Relaxed point defects in Ag2Ga2TeS3 (C2)

Each is one defect in a periodic cell, named by the atoms that it adds and removes. Nearby atoms may have rearranged, and its site needn't be the most stable one. Unless it was free, the lattice is the bulk crystal's, which may come from another functional.

Ag in place of one Te atom (Ag13Ga12S18Te5, charge +1), relaxed in r2SCAN+rVV10:
48
Lattice="-3.252 8.636 -5.3301 -3.252 -8.636 -5.3301 -12.0416 0 0.0525" pbc="T T T"
Ag -8.691 -0.25 -9.958
S -16.422 -1.184 -9.068
S -10.224 1.615 -9.103
Ga -6.033 -2.717 -8.562
Ga -12.018 0.237 -8.583
S -13.849 1.48 -7.962
S -13.937 -4.3 -7.92
S -7.84 -1.446 -7.942
Ga -9.733 -2.652 -7.387
Ga -15.723 0.284 -7.403
Ga -9.709 3.12 -7.407
S -5.449 1.674 -7.036
S -11.427 -1.195 -6.885
S -11.458 4.516 -6.883
S -5.41 -4.104 -6.823
Ag -7.159 -5.774 -5.989
Ag -13.201 -2.793 -6.017
Ag -7.127 0.044 -5.987
Ag -7.139 5.734 -6.02
Ag -13.154 2.824 -5.908
Ag -3.256 -7.188 -5.331
Te -9.261 -4.096 -5.305
Te -3.265 -1.145 -5.34
Te -9.265 1.682 -5.304
Te -3.265 4.494 -5.338
Te -9.272 7.397 -5.309
Ag -5.41 2.807 -4.714
Ag -11.363 -5.769 -4.618
Ag -5.367 -2.816 -4.608
Ag -11.411 0.048 -4.637
Ag -11.416 5.748 -4.597
S -13.126 -4.101 -3.808
S -7.119 -1.189 -3.728
S -7.089 4.519 -3.728
S -13.097 1.67 -3.591
Ga -2.828 -5.542 -3.421
Ga -8.81 -2.651 -3.223
Ga -2.827 0.283 -3.229
Ga -8.839 3.127 -3.203
S -4.618 -4.301 -2.7
S -10.705 -1.443 -2.679
S -4.693 1.487 -2.651
Ga -12.519 -2.71 -2.068
Ga -6.526 0.245 -2.033
Ga -12.463 3.083 -1.867
S -2.145 -1.191 -1.564
S -8.319 1.625 -1.507
Ag -9.856 -0.235 -0.67

Ag in place of one Te atom (Ag13Ga12S18Te5, charge -1), relaxed in r2SCAN+rVV10:
48
Lattice="-3.252 8.636 -5.3301 -3.252 -8.636 -5.3301 -12.0416 0 0.0525" pbc="T T T"
Ag -8.663 -0.112 -9.965
S -16.463 -1.088 -9.043
S -10.291 1.648 -9.05
Ga -6.03 -2.653 -8.531
Ga -12.055 0.235 -8.546
Ga -6.082 2.726 -8.548
S -13.941 1.438 -8.061
S -7.887 -1.399 -7.941
S -7.837 4.273 -7.925
Ga -9.756 -2.613 -7.379
Ga -9.713 3.159 -7.365
Ga -15.748 0.24 -7.272
S -5.315 -4.166 -6.991
S -11.525 -1.254 -6.864
S -11.448 4.591 -6.864
S -5.306 1.671 -6.593
Ag -13.282 2.993 -6.208
Ag -7.122 5.828 -6.074
Ag -13.196 -3.094 -5.981
Ag -7.12 0.031 -5.987
Ag -7.051 -5.675 -5.947
Ag -3.258 -7.028 -5.337
Te -9.257 -4.083 -5.309
Te -3.26 -1.348 -5.342
Te -9.274 1.666 -5.305
Te -3.262 4.641 -5.343
Te -9.281 7.418 -5.307
Ag -11.469 -5.656 -4.656
Ag -5.36 -3.103 -4.647
Ag -11.427 0.023 -4.631
Ag -11.448 5.837 -4.537
Ag -5.273 2.976 -4.413
S -13.244 1.665 -4.038
S -7.018 -1.243 -3.747
S -7.097 4.589 -3.749
S -13.221 -4.156 -3.638
Ga -2.803 0.235 -3.358
Ga -8.782 -2.609 -3.235
Ga -8.834 3.16 -3.245
S -10.652 -1.396 -2.674
S -10.719 4.266 -2.696
S -4.599 1.439 -2.551
Ga -12.518 -2.642 -2.099
Ga -6.49 0.245 -2.065
Ga -12.466 2.708 -2.086
S -2.108 -1.1 -1.586
S -8.248 1.663 -1.553
Ag -9.887 -0.086 -0.661

Ag in place of one Te atom (Ag13Ga12S18Te5, charge -3), loosely relaxed in r2SCAN+rVV10:
48
Lattice="-3.252 8.636 -5.3301 -3.252 -8.636 -5.3301 -12.0416 0 0.0525" pbc="T T T"
Ag -8.758 -0.147 -9.931
S -16.56 -0.885 -9.215
S -10.491 1.7 -8.761
Ga -5.968 -2.524 -8.577
Ga -6.125 2.686 -8.577
Ga -12.117 0.213 -8.284
S -7.926 -1.362 -7.917
S -14.019 1.41 -7.931
S -7.83 4.323 -7.766
S -5.369 -4.324 -7.27
Ga -9.698 -2.658 -7.25
Ga -15.873 0.202 -7.323
Ga -9.742 3.211 -7.208
S -11.563 -1.396 -6.71
S -11.434 4.673 -6.704
S -5.395 1.664 -6.601
Ag -13.362 3.146 -6.204
Ag -7.063 6.033 -6.006
Ag -6.357 -6.481 -5.913
Ag -13.459 -3.069 -5.928
Ag -7.129 -0.068 -5.885
Te -3.576 -1.414 -5.352
Te -3.364 4.737 -5.367
Ag -3.696 -6.841 -5.338
Te -8.874 -4.179 -5.305
Te -9.217 1.699 -5.191
Te -9.227 7.571 -5.212
Ag -4.954 -4.159 -4.868
Ag -11.155 -5.567 -4.571
Ag -11.316 -0.026 -4.548
Ag -11.452 6.131 -4.452
Ag -5.285 2.977 -4.426
S -13.252 1.544 -4.197
S -13.148 -4.289 -3.718
S -7.06 4.665 -3.717
S -6.939 -1.226 -3.629
Ga -2.854 0.19 -3.435
Ga -8.669 -2.645 -3.197
Ga -8.803 3.28 -3.19
S -10.749 4.36 -2.79
S -10.562 -1.505 -2.636
S -4.583 1.465 -2.564
Ga -12.348 2.589 -2.28
Ga -12.511 -2.702 -2.232
Ga -6.513 0.338 -2.031
S -2.016 -1.099 -1.704
Ag -10.526 0.8 -1.542
S -8.198 1.815 -1.491

Ag in place of one Te atom (Ag13Ga12S18Te5, charge -2, atomic moments summing to 0.6 μB), loosely relaxed in r2SCAN+rVV10:
48
Lattice="-3.252 8.636 -5.3301 -3.252 -8.636 -5.3301 -12.0416 0 0.0525" pbc="T T T"
Ag -8.724 -0.147 -9.955
S -16.557 -0.926 -9.201
S -10.38 1.622 -8.799
Ga -5.982 -2.536 -8.582
Ga -6.124 2.712 -8.55
Ga -12.098 0.178 -8.355
S -13.986 1.385 -7.958
S -7.896 -1.366 -7.908
S -7.833 4.326 -7.798
S -5.364 -4.335 -7.263
Ga -9.69 -2.659 -7.266
Ga -15.847 0.182 -7.325
Ga -9.721 3.195 -7.229
S -11.538 -1.38 -6.734
S -11.435 4.634 -6.747
S -5.355 1.666 -6.611
Ag -13.346 3.106 -6.224
Ag -7.084 5.991 -6.014
Ag -6.458 -6.353 -5.853
Ag -13.419 -3.039 -5.944
Ag -7.106 -0.042 -5.885
Ag -3.676 -6.774 -5.347
Te -8.899 -4.165 -5.299
Te -3.545 -1.407 -5.335
Te -3.349 4.686 -5.341
Te -9.215 1.692 -5.201
Te -9.262 7.507 -5.232
Ag -4.952 -4.026 -4.883
Ag -11.32 -0.024 -4.558
Ag -11.183 -5.529 -4.533
Ag -11.492 6.053 -4.476
Ag -5.299 2.942 -4.41
S -13.261 1.542 -4.183
S -13.175 -4.235 -3.693
S -7.053 4.658 -3.727
S -6.956 -1.21 -3.627
Ga -2.87 0.198 -3.41
Ga -8.682 -2.631 -3.201
Ga -8.788 3.265 -3.194
S -10.733 4.348 -2.774
S -10.591 -1.502 -2.632
S -4.598 1.459 -2.525
Ga -12.366 2.641 -2.308
Ga -12.515 -2.695 -2.166
Ga -6.546 0.327 -2.003
S -2.047 -1.092 -1.658
Ag -10.546 0.795 -1.559
S -8.226 1.822 -1.467

Ag in place of one Ga atom (Ag13Ga11S18Te6, charge -2), loosely relaxed in r2SCAN+rVV10:
48
Lattice="-3.252 8.636 -5.3301 -3.252 -8.636 -5.3301 -12.0416 0 0.0525" pbc="T T T"
Ag -8.59 0.105 -10.115
S -16.352 -1.239 -9.079
S -10.365 1.621 -8.899
Ga -6.063 -2.637 -8.68
Ga -12.085 0.193 -8.474
Ag -6.091 3.35 -8.272
S -7.914 -1.386 -8.088
S -13.966 1.372 -7.98
Ga -9.691 -2.643 -7.386
Ga -15.814 0.16 -7.306
Ga -9.844 3.237 -7.308
S -5.474 -4.149 -7.065
S -11.457 -1.286 -6.818
S -5.487 1.441 -6.791
S -11.697 4.496 -6.78
Ag -13.165 -3.026 -6.018
Ag -7.095 -0.309 -5.955
Ag -13.457 2.79 -5.973
Ag -7.111 5.54 -6.02
Ag -6.938 -6.001 -5.883
Te -3.386 4.604 -5.415
Te -3.307 -6.795 -5.315
Te -8.999 -4.048 -5.312
Te -15.279 -1.348 -5.277
Te -9.127 1.698 -5.333
Te -9.139 7.422 -5.28
Ag -5.512 -2.896 -4.843
Ag -5.336 2.732 -4.657
Ag -11.309 5.839 -4.658
Ag -11.138 -5.641 -4.578
Ag -11.237 0.078 -4.649
S -12.891 -4.047 -3.766
S -13.124 1.576 -3.797
S -7.042 4.486 -3.687
S -7.115 -1.189 -3.613
Ga -2.807 0.162 -3.282
Ga -8.792 3.081 -3.182
Ga -8.827 -2.634 -3.138
S -4.98 -4.081 -2.69
S -10.669 4.298 -2.72
S -10.597 -1.312 -2.609
S -4.598 1.447 -2.608
Ga -12.44 -2.582 -2.176
Ga -12.505 3.03 -2.104
Ga -6.472 0.273 -1.98
S -2.206 -1.28 -1.616
S -8.191 1.686 -1.448
Ag -10.095 0.138 -0.592

Ag in place of one Ga atom (Ag13Ga11S18Te6, charge -1, atomic moments summing to 0.7 μB), loosely relaxed in r2SCAN+rVV10:
48
Lattice="-3.252 8.636 -5.3301 -3.252 -8.636 -5.3301 -12.0416 0 0.0525" pbc="T T T"
Ag -8.632 0.058 -10.088
S -16.348 -1.236 -9.062
S -10.367 1.625 -8.943
Ga -6.053 -2.646 -8.656
Ga -12.073 0.183 -8.498
Ag -6.051 3.306 -8.324
S -7.902 -1.399 -8.076
S -13.939 1.382 -7.972
Ga -9.695 -2.645 -7.397
Ga -15.783 0.172 -7.301
Ga -9.844 3.214 -7.325
S -5.488 -4.134 -7.002
S -11.432 -1.258 -6.824
S -5.471 1.442 -6.789
S -11.667 4.5 -6.785
Ag -7.154 5.529 -6.105
Ag -13.146 -2.952 -6.026
Ag -7.107 -0.27 -5.961
Ag -7.038 -5.969 -5.916
Ag -13.366 2.742 -5.942
Te -3.323 4.562 -5.396
Te -3.314 -6.856 -5.277
Te -9.052 -4.037 -5.306
Te -15.258 -1.324 -5.267
Te -9.145 1.698 -5.336
Te -9.154 7.397 -5.296
Ag -5.508 -2.808 -4.826
Ag -5.358 2.795 -4.679
Ag -11.151 -5.67 -4.586
Ag -11.265 0.085 -4.644
Ag -11.321 5.819 -4.64
S -12.896 -4.051 -3.799
S -13.108 1.594 -3.705
S -7.064 4.51 -3.717
S -7.137 -1.185 -3.625
Ga -2.804 0.17 -3.257
Ga -8.793 3.087 -3.192
Ga -8.838 -2.63 -3.137
S -4.945 -4.159 -2.771
S -10.658 4.316 -2.682
S -10.63 -1.323 -2.607
S -4.617 1.448 -2.64
Ga -12.448 -2.626 -2.148
Ga -12.506 3.101 -2.059
Ga -6.475 0.266 -1.99
S -2.195 -1.279 -1.583
S -8.2 1.678 -1.459
Ag -10.058 0.101 -0.598

Ga in place of one S atom (Ag12Ga13S17Te6, charge +1), relaxed in r2SCAN+rVV10:
48
Lattice="-3.252 8.636 -5.3301 -3.252 -8.636 -5.3301 -12.0416 0 0.0525" pbc="T T T"
Ag -8.504 0.231 -9.982
S -10.383 1.67 -9.057
S -16.366 -1.303 -8.975
Ga -6.035 -2.756 -8.617
Ga -12.139 0.276 -8.491
Ga -6.19 3.458 -8.465
S -7.835 -1.418 -8.068
S -14.085 1.4 -7.968
Ga -9.727 3.206 -7.473
Ga -9.721 -2.543 -7.373
Ga -15.892 0.094 -7.176
S -5.465 -4.198 -6.926
S -11.453 -1.16 -6.804
S -11.557 4.419 -6.824
Ga -5.642 1.865 -6.717
Ag -7.22 -5.874 -6.054
Ag -13.011 -3.144 -6.104
Ag -7.217 5.756 -6.106
Ag -6.916 -0.342 -6.008
Ag -13.158 2.564 -5.952
Te -8.802 1.718 -5.49
Te -15.187 4.477 -5.403
Te -9.261 -4.085 -5.338
Te -15.045 -1.372 -5.251
Te -9.246 7.466 -5.269
Te -15.117 -6.833 -5.157
Ag -5.41 -2.609 -4.917
Ag -11.067 0.194 -4.684
Ag -11.386 5.826 -4.727
Ag -11.405 -5.721 -4.604
Ag -5.194 3.118 -4.342
S -7.088 4.664 -3.76
S -13.094 -4.009 -3.688
S -12.98 1.565 -3.653
S -7.154 -1.251 -3.649
Ga -8.852 -2.724 -3.174
Ga -2.699 0.144 -3.238
Ga -8.714 3.111 -3.249
S -4.858 -4.002 -2.847
S -10.625 4.288 -2.792
S -4.619 1.35 -2.736
S -10.62 -1.368 -2.635
Ga -12.484 -2.549 -2.05
Ga -6.507 0.234 -2.022
Ga -12.433 3.095 -2.008
S -2.158 -1.192 -1.455
S -8.207 1.677 -1.548
Ag -9.928 -0.095 -0.567

Ga in place of one S atom (Ag12Ga13S17Te6, charge +3), loosely relaxed in r2SCAN+rVV10:
48
Lattice="-3.252 8.636 -5.3301 -3.252 -8.636 -5.3301 -12.0416 0 0.0525" pbc="T T T"
Ag -8.638 -0.214 -10
S -16.375 -1.338 -9.254
S -10.195 1.657 -9.149
Ga -6.043 -2.756 -8.659
Ga -11.956 0.333 -8.611
S -7.854 -1.479 -7.991
S -13.924 1.368 -7.991
S -13.901 -4.32 -7.907
S -7.759 4.319 -7.726
Ga -15.075 -0.518 -7.634
Ga -9.697 3.043 -7.413
Ga -9.791 -2.607 -7.319
S -5.376 -4.171 -6.978
S -11.49 -1.12 -6.865
S -11.443 4.403 -6.883
Ag -13.58 -2.392 -6.177
Ga -5.953 1.793 -6.011
Ag -13.216 2.834 -6.039
Ag -7.191 -5.575 -5.936
Ag -7.112 6.051 -5.948
Ag -7.379 -0.457 -5.824
Te -15.366 4.463 -5.434
Te -3.313 -6.997 -5.311
Te -9.387 -4.108 -5.268
Te -3.782 -1.006 -5.319
Te -9.133 1.663 -5.287
Te -9.345 7.417 -5.238
Ag -11.37 5.55 -4.657
Ag -11.504 -5.885 -4.598
Ag -5.289 -3.335 -4.579
Ag -11.211 -0.092 -4.57
S -13.06 -3.888 -4.03
Ga -3.003 -4.897 -3.933
S -13.002 1.604 -3.853
Ag -5.211 3.204 -3.948
S -7.156 4.682 -3.75
S -6.946 -1.437 -3.619
Ga -2.71 0.302 -3.311
Ga -8.8 -2.721 -3.177
Ga -8.78 3.163 -3.185
S -10.571 -1.431 -2.552
S -4.556 1.394 -2.496
Ga -12.488 -2.611 -2.167
Ga -12.461 2.999 -2.128
Ga -6.46 0.173 -2.026
S -2.104 -1.167 -1.675
S -8.127 1.668 -1.589
Ag -9.909 0.165 -0.69

Ga in place of one S atom (Ag12Ga13S17Te6, charge -1), relaxed in r2SCAN+rVV10:
48
Lattice="-3.252 8.636 -5.3301 -3.252 -8.636 -5.3301 -12.0416 0 0.0525" pbc="T T T"
Ag -8.394 -0.127 -9.961
S -16.275 -1.446 -9.173
S -10.164 1.602 -9.06
Ga -6.051 -2.711 -8.668
Ga -11.948 0.269 -8.553
Ga -6.095 3.362 -8.551
S -13.832 1.387 -8.026
S -7.737 -1.366 -7.842
Ga -15.83 0.223 -7.56
Ga -9.638 -2.601 -7.387
Ga -9.708 3.168 -7.433
S -5.437 -4.158 -7
S -11.347 -1.179 -6.862
Ga -5.495 1.769 -6.901
S -11.59 4.394 -6.915
Ag -13.16 -2.759 -6.106
Ag -13.453 2.856 -5.994
Ag -7.19 5.706 -6.008
Ag -7.121 -5.707 -5.872
Ag -7.005 0.186 -5.666
Te -3.568 4.427 -5.362
Te -3.246 -6.848 -5.311
Te -9.266 -4.066 -5.292
Te -15.266 -1.189 -5.348
Te -9.353 1.708 -5.309
Te -9.265 7.377 -5.226
Ag -5.399 -2.748 -4.868
Ag -11.296 5.526 -4.716
Ag -11.378 -5.774 -4.579
Ag -11.379 -0.069 -4.539
Ag -5.595 2.408 -4.508
S -13.082 -3.986 -3.868
S -13.132 1.623 -3.767
S -6.999 4.531 -3.712
S -7.118 -1.264 -3.615
Ga -2.808 0.185 -3.264
Ga -8.853 -2.666 -3.165
Ga -8.751 3.118 -3.212
S -4.796 -4.071 -2.775
S -10.615 4.305 -2.624
S -10.667 -1.438 -2.532
S -4.58 1.395 -2.445
Ga -12.533 -2.688 -2.089
Ga -12.484 3.057 -2.095
Ga -6.477 0.198 -1.963
S -2.178 -1.246 -1.571
S -8.199 1.644 -1.522
Ag -9.992 0.052 -0.558

Ga in place of one S atom (Ag12Ga13S17Te6, charge -3), loosely relaxed in r2SCAN+rVV10:
48
Lattice="-3.252 8.636 -5.3301 -3.252 -8.636 -5.3301 -12.0416 0 0.0525" pbc="T T T"
Ag -8.649 0.136 -10.073
S -16.282 -1.34 -9.121
Ga -6.084 -2.607 -8.659
S -10.284 1.628 -8.731
Ga -12.023 0.219 -8.463
S -7.885 -1.327 -7.99
S -13.908 1.415 -7.955
Ga -15.792 0.219 -7.45
Ga -9.453 3.76 -7.457
Ga -9.687 -2.608 -7.318
S -5.525 -4.269 -7.173
S -5.495 1.613 -7.23
S -11.525 -1.339 -6.791
S -11.642 4.566 -6.758
Ag -13.519 3.015 -6.005
Ag -7.157 4.279 -5.981
Ag -13.453 -2.806 -5.941
Ag -7.135 0.125 -5.898
Ag -7.165 -6.26 -5.782
Te -3.617 -1.259 -5.399
Te -3.576 4.649 -5.395
Te -15.295 -6.809 -5.283
Te -8.936 -3.986 -5.253
Te -9.274 1.816 -5.291
Te -8.883 7.372 -5.244
Ag -5.336 2.381 -4.864
Ag -5.453 -4.259 -4.658
Ag -11.232 0.014 -4.673
Ag -11.094 5.844 -4.653
Ag -11.035 -5.609 -4.574
S -13.11 1.592 -3.932
S -12.924 -4.078 -3.828
S -7.139 -1.111 -3.627
S -7 4.363 -3.465
Ga -2.808 0.197 -3.389
Ga -3.092 -4.869 -3.211
Ga -8.795 -2.572 -3.066
Ga -8.798 2.991 -3.057
S -4.635 1.456 -2.656
Ga -4.632 -2.871 -2.636
S -10.661 -1.35 -2.619
S -10.653 4.285 -2.63
Ga -12.53 -2.576 -2.193
Ga -12.51 3 -2.192
Ga -6.457 0.197 -1.912
S -2.151 -1.125 -1.673
S -8.196 1.591 -1.311
Ag -10.081 0.023 -0.572

Ga in place of one S atom (Ag12Ga13S17Te6, charge +2, atomic moments summing to 0.7 μB), relaxed in r2SCAN+rVV10:
48
Lattice="-3.252 8.636 -5.3301 -3.252 -8.636 -5.3301 -12.0416 0 0.0525" pbc="T T T"
Ag -8.51 0.221 -9.966
S -10.374 1.682 -9.074
S -16.388 -1.301 -9.022
Ga -6.059 -2.76 -8.615
Ga -12.109 0.278 -8.503
S -7.84 -1.408 -8.058
S -14.064 1.417 -7.981
Ga -9.721 3.175 -7.459
Ga -9.727 -2.543 -7.359
Ga -15.809 0.064 -7.271
S -5.456 -4.185 -6.918
S -11.458 -1.141 -6.793
S -11.531 4.414 -6.811
Ga -5.659 1.832 -6.686
Ag -7.22 -5.86 -6.066
Ag -13.074 -3.052 -6.09
Ag -7.234 5.81 -6.078
Ag -6.936 -0.388 -5.98
Ag -13.153 2.59 -5.96
Te -8.787 1.716 -5.472
Te -15.214 4.471 -5.41
Te -9.262 -4.088 -5.334
Te -9.279 7.467 -5.262
Te -15.119 -6.878 -5.201
Te -15.135 -1.346 -5.24
Ag -5.443 -2.69 -4.844
Ag -11.047 0.181 -4.668
Ag -11.394 5.8 -4.698
Ag -11.421 -5.706 -4.599
Ag -5.232 3.109 -4.353
S -7.093 4.682 -3.759
S -13.119 -3.98 -3.724
S -12.962 1.577 -3.674
S -7.133 -1.275 -3.624
Ga -2.919 -5.223 -3.247
Ga -8.849 -2.747 -3.165
Ga -2.672 0.178 -3.228
Ga -8.709 3.124 -3.24
S -4.798 -4.05 -2.78
S -10.619 4.303 -2.762
S -4.605 1.365 -2.748
S -10.619 -1.388 -2.639
Ga -12.496 -2.539 -2.041
Ga -6.484 0.244 -2.018
Ga -12.439 3.106 -2.025
S -2.164 -1.176 -1.458
S -8.184 1.688 -1.548
Ag -9.883 -0.088 -0.615

Ga in place of one S atom (Ag12Ga13S17Te6, charge -2, atomic moments summing to 0.5 μB), relaxed in r2SCAN+rVV10:
48
Lattice="-3.252 8.636 -5.3301 -3.252 -8.636 -5.3301 -12.0416 0 0.0525" pbc="T T T"
Ag -8.387 -0.14 -9.961
S -16.197 -1.392 -9.151
S -10.147 1.62 -9.078
Ga -6.028 -2.643 -8.747
Ga -11.929 0.282 -8.568
Ga -6.082 3.323 -8.497
S -13.788 1.4 -8.006
S -7.759 -1.364 -7.843
Ga -15.822 0.292 -7.533
Ga -9.637 -2.609 -7.423
Ga -9.7 3.157 -7.42
S -5.441 -4.126 -7.051
S -11.347 -1.178 -6.886
Ga -5.481 1.768 -6.852
S -11.578 4.403 -6.907
Ag -13.176 -2.73 -6.122
Ag -13.457 2.887 -5.976
Ag -7.155 5.678 -6.009
Ag -7.114 -5.639 -5.873
Ag -7.026 0.16 -5.735
Te -3.598 4.408 -5.355
Te -3.261 -6.838 -5.305
Te -9.294 -4.06 -5.293
Te -15.286 -1.184 -5.334
Te -9.375 1.693 -5.299
Te -9.23 7.369 -5.236
Ag -5.414 -2.783 -4.885
Ag -11.283 5.537 -4.705
Ag -11.391 -5.787 -4.545
Ag -11.4 -0.097 -4.542
Ag -5.597 2.37 -4.461
S -13.103 -3.986 -3.901
S -13.142 1.616 -3.773
S -7.014 4.497 -3.718
S -7.125 -1.252 -3.638
Ga -2.809 0.178 -3.258
Ga -8.846 -2.663 -3.163
Ga -8.773 3.101 -3.212
S -4.799 -4.082 -2.776
S -10.627 4.297 -2.617
S -10.671 -1.449 -2.527
S -4.569 1.385 -2.406
Ga -12.531 -2.731 -2.099
Ga -12.512 3.055 -2.09
Ga -6.479 0.188 -1.971
S -2.161 -1.258 -1.575
S -8.199 1.635 -1.514
Ag -10.005 0.056 -0.542

Ga in place of one Te atom (Ag12Ga13S18Te5, charge +1), relaxed in r2SCAN+rVV10:
48
Lattice="-3.252 8.636 -5.3301 -3.252 -8.636 -5.3301 -12.0416 0 0.0525" pbc="T T T"
Ag -8.516 -0.027 -9.995
S -16.466 -1.105 -9.067
S -10.222 1.638 -9.066
Ga -6.056 -2.672 -8.567
Ga -12.016 0.221 -8.572
Ga -6.032 2.921 -8.496
S -7.871 -1.401 -7.959
S -13.883 1.442 -8.018
S -7.843 4.289 -7.987
Ga -9.756 -2.618 -7.382
Ga -9.717 3.152 -7.359
Ga -15.719 0.253 -7.314
S -5.383 -4.153 -6.92
S -11.476 -1.21 -6.856
S -11.44 4.587 -6.851
S -5.356 1.661 -6.725
Ag -13.237 2.968 -6.134
Ag -7.144 5.799 -6.078
Ag -13.208 -2.897 -6.016
Ag -7.16 0.03 -5.989
Ag -7.141 -5.716 -5.944
Ga -3.259 -6.814 -5.337
Te -9.273 -4.062 -5.296
Te -3.306 -1.282 -5.327
Te -9.289 1.674 -5.291
Te -3.294 4.56 -5.336
Te -9.293 7.386 -5.295
Ag -11.4 -5.7 -4.603
Ag -5.433 -2.959 -4.607
Ag -11.414 0.02 -4.598
Ag -5.376 2.924 -4.482
Ag -11.448 5.813 -4.511
S -13.238 1.646 -3.908
S -13.195 -4.135 -3.715
S -7.102 -1.195 -3.724
S -7.14 4.583 -3.736
Ga -2.885 0.255 -3.294
Ga -8.818 -2.611 -3.209
Ga -8.864 3.152 -3.224
S -10.705 -1.403 -2.628
S -4.699 1.459 -2.559
S -10.751 4.278 -2.612
Ga -12.541 -2.666 -2.06
Ga -12.56 2.896 -2.139
Ga -6.569 0.237 -2.008
S -2.137 -1.107 -1.548
S -8.354 1.662 -1.501
Ag -10.071 0.006 -0.609

Ga in place of one Te atom (Ag12Ga13S18Te5, charge +3), loosely relaxed in r2SCAN+rVV10:
48
Lattice="-3.252 8.636 -5.3301 -3.252 -8.636 -5.3301 -12.0416 0 0.0525" pbc="T T T"
Ag -8.554 -0.695 -10.09
S -16.373 -1.162 -9.084
S -10.167 1.645 -9.055
Ga -6.094 -2.542 -8.622
Ga -12.06 0.228 -8.613
Ga -5.898 3.382 -8.094
S -7.885 -1.356 -7.878
S -13.802 1.533 -7.883
S -13.841 -4.263 -7.758
Ga -9.722 -2.699 -7.431
Ga -15.65 0.274 -7.422
Ga -9.766 3.163 -7.313
S -5.433 -4.113 -7.025
S -11.458 -1.273 -6.997
S -5.504 1.538 -6.974
S -11.487 4.572 -6.869
Ag -7.203 5.824 -5.985
Ag -7.073 -5.656 -5.861
Ag -7.282 0.085 -5.85
Ag -13.204 -2.656 -5.81
Ag -13.19 2.961 -5.794
Te -9.274 -4.076 -5.295
Te -3.348 -1.14 -5.332
Te -9.401 1.697 -5.255
Te -3.331 4.58 -5.331
Te -9.354 7.409 -5.317
Ga -4.628 -6.738 -4.89
Ag -11.351 -0.255 -4.75
Ag -5.377 -2.935 -4.738
Ag -5.368 2.72 -4.691
Ag -11.276 -5.885 -4.628
Ag -11.416 5.622 -4.507
S -7.035 4.49 -3.795
S -13.039 -4.173 -3.748
S -7.022 -1.23 -3.729
S -12.976 1.496 -3.67
Ga -2.895 0.345 -3.278
Ga -8.792 -2.59 -3.233
Ga -8.795 3.144 -3.214
S -4.648 -4.275 -2.713
Ga -12.559 3.417 -2.686
S -10.643 -1.365 -2.639
S -4.657 1.561 -2.556
Ga -12.426 -2.644 -2.093
Ga -6.504 0.267 -2.06
S -2.197 -1.249 -1.729
S -8.279 1.647 -1.548
Ag -9.819 -0.121 -0.625

Ga in place of one Te atom (Ag12Ga13S18Te5, charge -1), loosely relaxed in r2SCAN+rVV10:
48
Lattice="-3.252 8.636 -5.3301 -3.252 -8.636 -5.3301 -12.0416 0 0.0525" pbc="T T T"
Ag -8.415 -0.164 -10.08
S -10.159 1.58 -9.106
S -16.282 -1.261 -8.978
Ga -11.983 0.239 -8.579
Ga -6.03 -2.629 -8.535
S -13.943 -4.304 -7.955
S -13.845 1.46 -7.997
S -7.883 -1.4 -7.935
Ga -9.729 -2.64 -7.384
Ga -9.681 3.134 -7.433
Ga -15.727 0.285 -7.342
S -5.444 -4.087 -6.891
S -11.446 -1.208 -6.872
S -5.369 1.716 -6.897
S -11.477 4.495 -6.929
Ag -7.133 -5.765 -5.978
Ag -13.198 -2.893 -5.994
Ag -7.102 0.096 -6.001
Ag -13.244 2.862 -5.974
Ag -7.214 5.651 -5.974
Ga -3.26 -7.187 -5.334
Te -9.27 -4.099 -5.306
Te -3.26 -1.196 -5.333
Te -9.274 1.703 -5.308
Te -15.297 4.622 -5.288
Te -9.278 7.414 -5.309
Ag -11.355 5.658 -4.652
Ag -11.406 -5.768 -4.633
Ag -5.358 -2.905 -4.632
Ag -11.447 0.097 -4.626
Ag -5.308 2.857 -4.645
S -13.092 -4.079 -3.737
S -7.1 -1.203 -3.744
S -13.179 1.712 -3.721
S -7.072 4.495 -3.693
Ga -2.799 -5.647 -3.493
Ga -2.821 0.28 -3.269
Ga -8.82 -2.631 -3.232
Ga -8.864 3.134 -3.187
S -4.601 -4.312 -2.676
S -10.668 -1.387 -2.679
S -4.7 1.467 -2.617
Ga -12.52 -2.622 -2.089
Ga -6.561 0.245 -2.039
Ga -12.478 2.988 -1.803
S -2.28 -1.273 -1.636
S -8.385 1.588 -1.508
Ag -10.12 -0.165 -0.536

Ga in place of one Te atom (Ag12Ga13S18Te5, charge -3), loosely relaxed in r2SCAN+rVV10:
48
Lattice="-3.252 8.636 -5.3301 -3.252 -8.636 -5.3301 -12.0416 0 0.0525" pbc="T T T"
Ag -8.591 -0.398 -10.269
S -16.443 -1.02 -9.204
S -10.476 1.775 -8.829
Ga -6.081 -2.459 -8.593
Ga -12.087 0.288 -8.355
S -8.02 -1.291 -7.987
S -13.98 1.482 -7.893
S -7.968 4.448 -7.852
Ga -15.9 0.308 -7.422
Ga -9.706 -2.648 -7.253
Ga -9.811 3.255 -7.245
S -5.458 -4.052 -7.138
S -5.507 1.762 -6.894
S -11.55 -1.32 -6.773
S -11.533 4.676 -6.706
Ag -7.155 0.018 -5.958
Ag -13.366 3.048 -5.965
Ag -6.092 -6.46 -5.87
Ag -13.45 -2.887 -5.925
Ag -7.16 5.825 -5.801
Te -3.527 -1.197 -5.403
Te -3.418 4.714 -5.36
Te -8.909 -4.149 -5.29
Ga -3.653 -7.186 -5.248
Te -9.24 1.749 -5.22
Te -9.232 7.556 -5.209
Ag -5.493 -3.318 -4.756
Ag -11.151 -5.65 -4.62
Ag -11.342 0.016 -4.626
Ag -5.284 2.742 -4.584
Ag -11.374 5.96 -4.432
S -13.11 1.643 -3.861
S -13.096 -4.234 -3.82
S -7.026 -1.194 -3.671
S -7.004 4.519 -3.627
Ga -3.038 -5.642 -3.514
Ga -2.811 0.289 -3.408
Ga -8.782 -2.62 -3.184
Ga -8.809 3.2 -3.126
S -10.646 -1.434 -2.658
S -10.686 4.334 -2.648
S -4.543 1.535 -2.503
Ga -12.51 -2.718 -2.244
Ga -6.451 0.322 -2.032
S -2.301 -1.41 -1.934
Ga -12.402 2.821 -1.847
S -8.229 1.679 -1.486
Ag -10.408 0.467 -0.88
